Relaxed structures from a DFT study of a free-standing (100) film of 6 cation layers cut from polar orthorhombic (Pca21) Hf0.5Zr0.5O2; polar axis c, Hf and Zr in alternate planes, 1×2 cell, bare, doped with 1 Ti for Hf per 51 Å² cell

They can include metastable forms, forms that only their symmetry keeps from distorting, and reference structures, such as a clean host or a free molecule. Many lattices were held, and may come from another functional. Learned potentials proposed many of the starting structures, and made any amorphous part.

A film (11 Hf, 48 O, 1 Ti and 12 Zr atoms), relaxed in r2SCAN+rVV10:
72
Lattice="5.0387 0 0 0 10.1229 0 0 0 29.3" pbc="T T F"
O 2.51 2.362 7.014
O 2.519 7.436 7.023
O 0.016 0.02 7.186
O 0.021 5.088 7.177
Zr 1.314 3.673 7.912
Zr 1.316 8.737 7.922
Hf 3.754 1.199 8.135
Hf 3.76 6.261 8.136
O 4.851 2.747 8.795
O 4.864 7.802 8.812
O 2.439 4.937 9.047
O 2.434 10 9.065
O 2.439 2.401 9.614
O 2.453 7.461 9.627
O 4.825 0.301 9.911
O 4.829 5.357 9.902
Zr 3.751 3.682 10.54
Zr 3.761 8.743 10.55
Hf 1.358 1.155 10.838
Hf 1.349 6.222 10.837
O 0.331 2.863 11.43
O 0.341 7.935 11.445
O 2.687 4.947 11.818
O 2.701 10.009 11.835
O 2.709 2.403 12.189
O 2.716 7.469 12.212
O 0.32 0.371 12.588
O 0.307 5.428 12.569
Zr 1.341 3.663 13.172
Zr 1.366 8.729 13.195
Hf 3.72 1.14 13.492
Hf 3.724 6.2 13.499
O 4.709 2.905 14.064
O 4.77 7.936 14.089
O 2.374 4.945 14.487
O 2.391 9.997 14.515
O 2.31 2.396 14.778
O 2.4 7.453 14.837
O 4.764 0.362 15.233
O 4.771 5.442 15.227
Zr 3.676 3.69 15.79
Zr 3.78 8.704 15.844
Hf 1.38 1.087 16.121
Hf 1.344 6.231 16.166
O 0.191 2.745 16.774
O 0.434 8.022 16.768
O 2.654 4.95 17.123
O 2.769 10.021 17.115
O 2.656 2.427 17.308
O 2.81 7.479 17.507
O 0.251 5.413 17.83
O 0.438 0.373 17.995
Zr 1.258 3.63 18.414
Zr 1.546 8.787 18.548
Hf 3.805 1.36 18.608
Hf 3.743 6.183 18.86
O 4.654 2.972 19.452
O 0.048 7.746 19.503
O 2.234 4.993 19.661
O 2.844 10.063 19.713
O 2.215 2.373 19.841
O 2.601 7.532 20.193
O 4.615 5.322 20.608
O 0.212 0.368 20.914
Zr 3.209 3.785 21.135
Hf 1.186 6.361 21.193
Zr 4.091 8.828 21.22
Ti 1.948 0.894 21.301
O 2.21 5.082 22.242
O 2.622 9.643 22.247
O 2.666 2.243 22.286
O 0.176 7.644 22.276

A film (11 Hf, 48 O, 1 Ti and 12 Zr atoms), relaxed in r2SCAN+rVV10:
72
Lattice="5.0387 0 0 0 10.1229 0 0 0 29.3" pbc="T T F"
O 2.483 2.384 7.005
O 2.48 7.442 7.01
O 5.025 0.036 7.159
O 5.024 5.097 7.168
Zr 1.282 3.69 7.904
Zr 1.28 8.753 7.902
Hf 3.727 1.213 8.117
Hf 3.725 6.274 8.124
O 4.831 2.753 8.788
O 4.828 7.816 8.787
O 2.406 4.949 9.047
O 2.409 10.012 9.038
O 2.422 2.411 9.606
O 2.421 7.471 9.614
O 4.804 0.304 9.881
O 4.8 5.369 9.893
Zr 3.729 3.692 10.532
Zr 3.732 8.755 10.53
Hf 1.329 1.166 10.817
Hf 1.328 6.227 10.828
O 0.307 2.873 11.42
O 0.308 7.935 11.419
O 2.671 4.956 11.82
O 2.671 10.018 11.806
O 2.678 2.412 12.189
O 2.677 7.471 12.204
O 0.288 0.367 12.549
O 0.288 5.433 12.566
Zr 1.327 3.676 13.174
Zr 1.325 8.736 13.173
Hf 3.703 1.144 13.47
Hf 3.697 6.201 13.488
O 4.72 7.947 14.049
O 4.719 2.892 14.051
O 2.351 4.947 14.502
O 2.359 10.01 14.474
O 2.357 2.401 14.808
O 2.357 7.455 14.838
O 4.749 0.356 15.189
O 4.741 5.433 15.22
Zr 3.706 3.673 15.819
Zr 3.724 8.722 15.812
Hf 1.349 1.12 16.093
Hf 1.341 6.185 16.146
O 0.297 2.851 16.694
O 0.315 7.927 16.71
O 2.671 4.923 17.137
O 2.691 10 17.074
O 2.653 2.369 17.479
O 2.668 7.429 17.541
O 0.309 0.326 17.821
O 0.27 5.373 17.857
Zr 1.285 3.639 18.473
Zr 1.311 8.738 18.488
Hf 3.724 1.106 18.712
Hf 3.703 6.152 18.803
O 4.717 2.796 19.358
O 4.834 7.78 19.42
O 2.585 9.851 19.621
O 2.376 4.875 19.721
O 2.359 2.271 20.236
O 2.482 7.371 20.341
O 4.989 0.147 20.438
O 4.797 5.184 20.522
Zr 3.708 3.605 21.197
Zr 3.792 8.778 21.18
Ti 1.273 1.12 21.297
Hf 1.298 6.106 21.354
O 0.107 2.384 22.032
O 0.048 7.556 22.105
O 2.411 0.014 22.165
O 2.463 4.803 22.295

A film (11 Hf, 48 O, 1 Ti and 12 Zr atoms), relaxed in r2SCAN+rVV10:
72
Lattice="5.0387 0 0 0 10.1229 0 0 0 29.3" pbc="T T F"
O 2.518 2.347 7.022
O 2.52 7.413 7.024
O 0.022 5.062 7.168
O 0.02 10.121 7.173
Zr 1.317 3.659 7.913
Zr 1.317 8.721 7.917
Hf 3.763 1.177 8.132
Hf 3.765 6.239 8.131
O 4.871 2.714 8.801
O 4.874 7.774 8.807
O 2.446 4.916 9.047
O 2.444 9.978 9.055
O 2.462 2.375 9.629
O 2.464 7.437 9.632
O 4.843 0.261 9.892
O 4.845 5.32 9.886
Zr 3.77 3.659 10.546
Zr 3.769 8.722 10.549
Hf 1.363 1.128 10.832
Hf 1.36 6.19 10.831
O 0.33 2.82 11.439
O 0.327 7.881 11.447
O 2.699 4.921 11.815
O 2.701 9.982 11.824
O 2.703 2.375 12.221
O 2.7 7.438 12.226
O 0.307 5.372 12.55
O 0.31 0.311 12.558
Zr 1.351 3.636 13.191
Zr 1.349 8.697 13.198
Hf 3.726 1.095 13.487
Hf 3.729 6.159 13.486
O 4.769 2.813 14.08
O 4.773 7.875 14.095
O 2.398 4.899 14.487
O 2.395 9.958 14.5
O 2.406 2.344 14.86
O 2.408 7.41 14.871
O 4.794 0.277 15.184
O 4.799 5.335 15.168
Zr 3.776 3.619 15.845
Zr 3.77 8.686 15.863
Hf 1.363 1.055 16.119
Hf 1.353 6.124 16.115
O 0.325 2.726 16.733
O 0.304 7.781 16.762
O 2.665 4.881 17.099
O 2.662 9.939 17.127
O 2.739 2.346 17.528
O 2.706 7.409 17.552
O 0.195 0.103 17.782
O 0.191 5.175 17.758
Zr 1.365 3.617 18.478
Zr 1.343 8.661 18.522
Hf 3.733 6.096 18.746
Hf 3.742 1.043 18.753
O 0.104 2.371 19.419
O 0.035 7.455 19.468
O 2.271 5.031 19.659
O 2.32 10.065 19.703
O 2.534 2.534 20.287
O 2.475 7.544 20.341
O 4.747 0.089 20.51
O 4.686 5.065 20.453
Hf 1.032 1.443 21.194
Zr 1.034 6.336 21.214
Ti 3.478 3.894 21.273
Zr 3.45 8.995 21.4
O 4.75 2.745 22.04
O 4.88 7.647 22.137
O 2.338 4.943 22.203
O 2.198 0.158 22.278

A film (11 Hf, 48 O, 1 Ti and 12 Zr atoms), relaxed in r2SCAN+rVV10:
72
Lattice="5.0387 0 0 0 10.1229 0 0 0 29.2" pbc="T T F"
O 2.45 2.415 6.988
O 2.45 7.476 6.99
O 4.99 0.064 7.136
O 4.991 5.126 7.137
Zr 1.249 3.725 7.881
Zr 1.248 8.786 7.882
Hf 3.695 1.243 8.096
Hf 3.696 6.304 8.098
O 4.804 2.779 8.769
O 4.803 7.841 8.772
O 2.378 4.981 9.017
O 2.378 10.042 9.015
O 2.395 2.439 9.595
O 2.394 7.502 9.598
O 4.777 0.326 9.856
O 4.777 5.387 9.857
Zr 3.701 3.724 10.513
Zr 3.7 8.787 10.514
Hf 1.292 1.196 10.799
Hf 1.293 6.256 10.8
O 0.265 2.89 11.407
O 0.259 7.947 11.412
O 2.633 4.987 11.784
O 2.63 10.048 11.782
O 2.639 2.442 12.187
O 2.636 7.503 12.192
O 0.239 0.375 12.525
O 0.243 5.442 12.526
Zr 1.291 3.709 13.158
Zr 1.281 8.76 13.16
Hf 3.66 1.16 13.451
Hf 3.666 6.231 13.46
O 4.717 2.876 14.051
O 4.701 7.951 14.066
O 2.313 10.036 14.443
O 2.336 4.97 14.458
O 2.345 2.422 14.824
O 2.332 7.48 14.836
O 4.698 0.351 15.171
O 4.733 5.424 15.16
Zr 3.712 3.695 15.806
Zr 3.69 8.736 15.834
Hf 1.29 1.138 16.057
Hf 1.307 6.198 16.119
O 0.262 2.82 16.716
O 0.24 7.884 16.772
O 2.528 9.969 17.042
O 2.621 4.911 17.071
O 2.621 2.324 17.512
O 2.626 7.45 17.527
O 0.212 5.256 17.738
O 0.11 0.265 17.78
Ti 3.687 1.127 18.533
Zr 1.223 3.621 18.53
Zr 1.285 8.806 18.559
Hf 3.711 6.155 18.661
O 4.714 2.476 19.323
O 5.003 7.518 19.431
O 2.484 4.885 19.615
O 2.763 10.018 19.566
O 2.284 2.403 20.235
O 5.017 4.89 20.321
O 2.538 7.404 20.257
O 0.296 9.836 20.373
Zr 3.769 3.531 21.146
Hf 1.364 6.037 21.204
Zr 3.934 8.607 21.182
Hf 1.425 0.979 21.322
O 5.018 2.22 22.04
O 0.091 7.313 22.117
O 2.553 4.795 22.194
O 2.73 9.892 22.212

A film (11 Hf, 48 O, 1 Ti and 12 Zr atoms), relaxed in r2SCAN+rVV10:
72
Lattice="5.0387 0 0 0 10.1229 0 0 0 29.3" pbc="T T F"
O 2.464 2.422 7.014
O 2.465 7.486 7.009
O 5.007 0.075 7.165
O 5.006 5.137 7.159
Zr 1.262 3.734 7.903
Zr 1.264 8.795 7.906
Hf 3.71 1.252 8.125
Hf 3.709 6.314 8.119
O 4.816 2.792 8.789
O 4.816 7.851 8.79
O 2.392 4.989 9.041
O 2.392 10.05 9.048
O 2.412 2.447 9.621
O 2.408 7.509 9.612
O 4.791 0.339 9.887
O 4.789 5.399 9.879
Zr 3.719 3.731 10.534
Zr 3.714 8.793 10.535
Hf 1.315 1.199 10.827
Hf 1.311 6.263 10.818
O 0.29 2.903 11.421
O 0.284 7.964 11.424
O 2.652 4.992 11.807
O 2.656 10.052 11.82
O 2.659 2.442 12.218
O 2.652 7.508 12.198
O 0.265 5.452 12.546
O 0.27 0.398 12.556
Zr 1.305 3.707 13.175
Zr 1.304 8.773 13.181
Hf 3.688 1.168 13.494
Hf 3.678 6.234 13.466
O 4.716 2.906 14.058
O 4.705 7.968 14.051
O 2.339 4.975 14.476
O 2.347 10.032 14.5
O 2.343 7.482 14.826
O 2.366 2.418 14.87
O 4.754 0.367 15.196
O 4.727 5.438 15.182
Zr 3.714 3.704 15.823
Zr 3.703 8.751 15.826
Hf 1.335 1.133 16.148
Hf 1.325 6.2 16.101
O 0.28 2.846 16.7
O 0.27 7.894 16.698
O 2.621 4.928 17.081
O 2.697 10.032 17.124
O 2.621 7.428 17.513
O 2.58 2.421 17.636
O 0.26 0.276 17.808
O 0.225 5.247 17.791
Ti 1.205 3.677 18.336
Zr 1.25 8.706 18.485
Zr 3.624 6.042 18.749
Hf 3.714 1.101 18.778
O 5.034 2.722 19.328
O 4.816 7.676 19.363
O 2.257 4.695 19.614
O 2.458 9.868 19.68
O 2.457 7.261 20.268
O 4.913 0.03 20.415
O 2.716 2.115 20.434
O 4.722 5.172 20.47
Zr 3.8 8.606 21.177
Hf 1.393 0.933 21.338
Zr 3.818 3.567 21.274
Hf 1.29 6 21.289
O 0.177 2.389 22.1
O 0.095 7.437 22.091
O 2.485 4.76 22.266
O 2.536 9.761 22.291

A film (11 Hf, 48 O, 1 Ti and 12 Zr atoms), relaxed in r2SCAN+rVV10:
72
Lattice="5.0387 0 0 0 10.1229 0 0 0 29.3" pbc="T T F"
O 2.515 2.352 7.01
O 2.524 7.427 7.009
O 0.022 5.071 7.143
O 0.018 0.004 7.161
Zr 1.313 3.669 7.894
Zr 1.319 8.73 7.906
Hf 3.762 1.185 8.119
Hf 3.769 6.247 8.109
O 4.871 2.721 8.785
O 4.881 7.777 8.799
O 2.451 4.924 9.018
O 2.445 9.987 9.045
O 2.461 2.383 9.621
O 2.47 7.445 9.618
O 4.846 0.266 9.881
O 4.853 5.319 9.857
Zr 3.771 3.67 10.529
Zr 3.773 8.73 10.539
Hf 1.363 1.134 10.822
Hf 1.355 6.2 10.808
O 0.32 2.816 11.43
O 0.325 7.884 11.442
O 2.693 4.932 11.778
O 2.701 9.991 11.813
O 2.695 2.38 12.221
O 2.704 7.454 12.213
O 0.297 5.361 12.516
O 0.306 0.314 12.553
Zr 1.335 3.634 13.177
Zr 1.365 8.718 13.19
Hf 3.734 6.164 13.449
Hf 3.727 1.106 13.49
O 4.759 2.817 14.087
O 4.821 7.849 14.1
O 2.388 4.922 14.418
O 2.411 9.963 14.5
O 2.382 2.354 14.873
O 2.455 7.418 14.861
O 4.779 5.326 15.146
O 4.806 0.28 15.182
Zr 3.743 3.629 15.853
Zr 3.817 8.682 15.857
Hf 1.345 6.136 16.033
Hf 1.36 1.068 16.155
O 0.4 7.825 16.741
O 0.239 2.699 16.801
O 2.471 4.781 16.988
O 2.672 9.894 17.119
O 2.637 2.322 17.561
O 2.808 7.317 17.578
O 0.049 5.211 17.714
O 0.221 0.096 17.784
Zr 1.323 3.689 18.524
Zr 1.404 8.643 18.51
Hf 3.763 1.061 18.712
Ti 3.852 6.146 18.682
O 5.002 7.44 19.403
O 5.022 2.458 19.466
O 2.536 5.106 19.526
O 2.319 0.007 19.673
O 2.423 2.592 20.263
O 4.969 5.032 20.316
O 2.379 7.677 20.307
O 4.76 0.063 20.454
Hf 1.06 1.374 21.181
Hf 1.061 6.431 21.177
Zr 3.589 3.92 21.259
Zr 3.467 9.004 21.384
O 4.883 2.63 22.142
O 4.841 7.652 22.119
O 2.332 5.196 22.16
O 2.234 0.153 22.291

A film (11 Hf, 48 O, 1 Ti and 12 Zr atoms), relaxed in r2SCAN+rVV10:
72
Lattice="5.0387 0 0 0 10.1229 0 0 0 29.3" pbc="T T F"
O 2.635 2.492 7.016
O 2.631 7.546 7.018
O 0.132 0.133 7.155
O 0.129 5.192 7.157
Zr 1.427 3.798 7.907
Zr 1.425 8.857 7.906
Hf 3.879 1.313 8.118
Hf 3.879 6.373 8.121
O 4.996 2.838 8.807
O 4.989 7.904 8.803
O 2.563 5.052 9.034
O 2.567 10.111 9.027
O 2.581 2.508 9.625
O 2.574 7.576 9.627
O 4.969 0.384 9.874
O 4.968 5.442 9.874
Zr 3.884 3.792 10.543
Zr 3.874 8.866 10.539
Hf 1.469 1.275 10.825
Hf 1.475 6.323 10.818
O 0.435 2.952 11.464
O 0.407 7.99 11.459
O 2.822 5.066 11.784
O 2.798 10.12 11.793
O 2.814 2.517 12.226
O 2.791 7.575 12.229
O 0.411 0.436 12.539
O 0.44 5.5 12.55
Zr 1.473 3.78 13.216
Zr 1.433 8.833 13.195
Hf 3.873 6.321 13.449
Hf 3.856 1.246 13.484
O 4.935 2.909 14.143
O 4.863 8.007 14.118
O 2.635 5.026 14.44
O 2.524 10.083 14.452
O 2.543 2.508 14.853
O 2.489 7.507 14.875
O 4.899 0.324 15.151
O 0.015 5.428 15.167
Zr 3.862 3.854 15.948
Ti 1.479 6.296 15.918
Hf 1.462 1.222 15.964
Zr 3.882 8.818 15.952
O 0.216 2.585 16.741
O 0.376 7.596 16.678
O 2.293 4.994 16.996
O 2.442 9.975 17.067
O 2.658 2.393 17.531
O 2.799 7.486 17.523
O 4.869 9.869 17.728
O 4.708 4.772 17.764
Zr 1.254 8.552 18.444
Zr 1.162 3.52 18.458
Hf 3.565 0.945 18.719
Hf 3.537 6.036 18.758
O 5.014 2.212 19.399
O 0.023 7.25 19.365
O 2.081 4.928 19.649
O 2.122 9.979 19.658
O 2.392 2.373 20.278
O 2.417 7.433 20.274
O 4.566 10.069 20.448
O 4.546 5.015 20.475
Hf 0.919 1.223 21.155
Hf 0.921 6.281 21.15
Zr 3.334 3.775 21.403
Zr 3.339 8.859 21.398
O 4.773 2.514 22.119
O 4.784 7.594 22.098
O 2.08 0 22.284
O 2.074 5.05 22.277

A film (11 Hf, 48 O, 1 Ti and 12 Zr atoms), relaxed in r2SCAN+rVV10:
72
Lattice="5.0387 0 0 0 10.1229 0 0 0 29.5" pbc="T T F"
O 4.85 0.933 7.023
O 4.852 5.992 7.028
O 2.331 3.254 7.243
O 2.332 8.316 7.238
Zr 1.097 4.75 7.906
Zr 1.096 9.813 7.899
Hf 3.646 2.082 8.181
Hf 3.646 7.145 8.179
O 4.887 3.532 8.773
O 4.889 8.594 8.768
O 2.528 0.558 9.09
O 2.531 5.619 9.094
O 0.026 0.913 9.651
O 0.031 5.974 9.66
O 2.726 2.937 9.997
O 2.73 7.998 9.989
Zr 3.958 4.489 10.556
Zr 3.961 9.546 10.552
Hf 1.445 1.706 10.916
Hf 1.457 6.764 10.921
O 0.21 3.24 11.437
O 0.229 8.305 11.433
O 2.523 0.176 11.871
O 2.524 5.233 11.878
O 5.022 0.585 12.283
O 5.032 5.656 12.307
O 2.285 2.547 12.71
O 2.334 7.627 12.691
Zr 1.049 4.109 13.241
Zr 1.067 9.165 13.227
Hf 3.577 1.296 13.597
Hf 3.575 6.349 13.628
O 4.768 2.864 14.101
O 4.829 7.9 14.112
O 2.487 4.832 14.56
O 2.48 9.952 14.587
O 5.027 0.216 14.947
O 4.985 5.174 15.026
O 2.76 2.231 15.391
O 2.72 7.248 15.353
Ti 3.98 3.621 15.801
Zr 3.992 8.757 15.911
Hf 1.454 0.943 16.265
Zr 1.521 5.893 16.288
O 0.198 2.615 16.705
O 0.278 7.534 16.783
O 2.826 4.448 17.158
O 2.572 9.573 17.21
O 0.044 9.979 17.631
O 0.273 4.997 17.82
O 2.3 1.794 18.009
O 2.447 6.889 18.007
Zr 1.134 3.337 18.63
Zr 1.136 8.378 18.561
Hf 3.62 0.577 18.926
Hf 3.707 5.637 18.933
O 4.814 2.143 19.471
O 4.912 7.18 19.536
O 2.521 4.224 19.842
O 2.495 9.265 19.844
O 5.016 9.605 20.401
O 0 4.505 20.483
O 2.648 1.577 20.659
O 2.723 6.621 20.681
Zr 3.92 2.977 21.373
Zr 3.949 8.05 21.366
Hf 1.446 0.313 21.524
Hf 1.465 5.404 21.54
O 0.2 1.751 22.246
O 0.247 6.862 22.27
O 2.662 4.138 22.477
O 2.683 9.211 22.465

A film (11 Hf, 48 O, 1 Ti and 12 Zr atoms), relaxed in r2SCAN+rVV10:
72
Lattice="5.0387 0 0 0 10.1229 0 0 0 29.3" pbc="T T F"
O 2.562 2.291 7.03
O 2.46 7.198 6.984
O 0.037 10.029 7.126
O 5.021 4.905 7.205
Zr 1.272 8.555 7.842
Zr 1.306 3.536 7.93
Hf 3.777 1.057 8.103
Hf 3.72 6.109 8.138
O 4.786 7.686 8.78
O 2.487 9.792 8.826
O 4.942 2.54 8.929
O 2.441 4.755 9.061
O 2.361 7.303 9.603
O 2.496 2.218 9.657
O 4.783 0.142 9.881
O 4.795 5.251 9.924
Zr 3.63 8.651 10.488
Zr 3.715 3.596 10.572
Hf 1.174 1.184 10.797
Hf 1.254 6.17 10.901
O 0.359 2.919 11.503
O 0.185 7.833 11.483
O 2.333 9.845 11.558
O 2.656 4.873 11.837
O 2.603 7.428 12.222
O 2.744 2.266 12.31
O 0.039 0.424 12.596
O 0.281 5.374 12.637
Zr 1.323 8.804 13.149
Zr 1.412 3.649 13.231
Hf 3.736 6.262 13.49
Ti 3.812 1.283 13.614
O 4.761 2.871 14.127
O 4.732 7.988 14.073
O 2.45 0.03 14.35
O 2.378 5.032 14.511
O 2.338 7.58 14.831
O 2.394 2.509 14.892
O 4.795 0.425 15.206
O 4.758 5.491 15.24
Zr 3.732 8.824 15.788
Zr 3.736 3.773 15.879
Hf 1.355 1.23 16.131
Hf 1.353 6.282 16.13
O 0.292 7.996 16.719
O 0.317 2.932 16.751
O 2.679 5.029 17.145
O 2.679 10.086 17.078
O 2.68 2.475 17.548
O 2.667 7.529 17.516
O 0.282 0.397 17.832
O 0.277 5.45 17.843
Zr 1.318 3.759 18.518
Zr 1.311 8.817 18.477
Hf 3.735 1.2 18.774
Hf 3.725 6.268 18.771
O 4.835 2.813 19.432
O 4.827 7.889 19.408
O 2.423 5.013 19.724
O 2.413 10.072 19.692
O 2.457 2.45 20.296
O 2.452 7.508 20.282
O 4.85 0.233 20.471
O 4.863 5.288 20.474
Zr 3.772 3.762 21.248
Zr 3.767 8.821 21.23
Hf 1.317 1.167 21.339
Hf 1.326 6.226 21.346
O 0.065 2.563 22.14
O 0.061 7.626 22.125
O 2.509 4.973 22.316
O 2.499 10.028 22.296
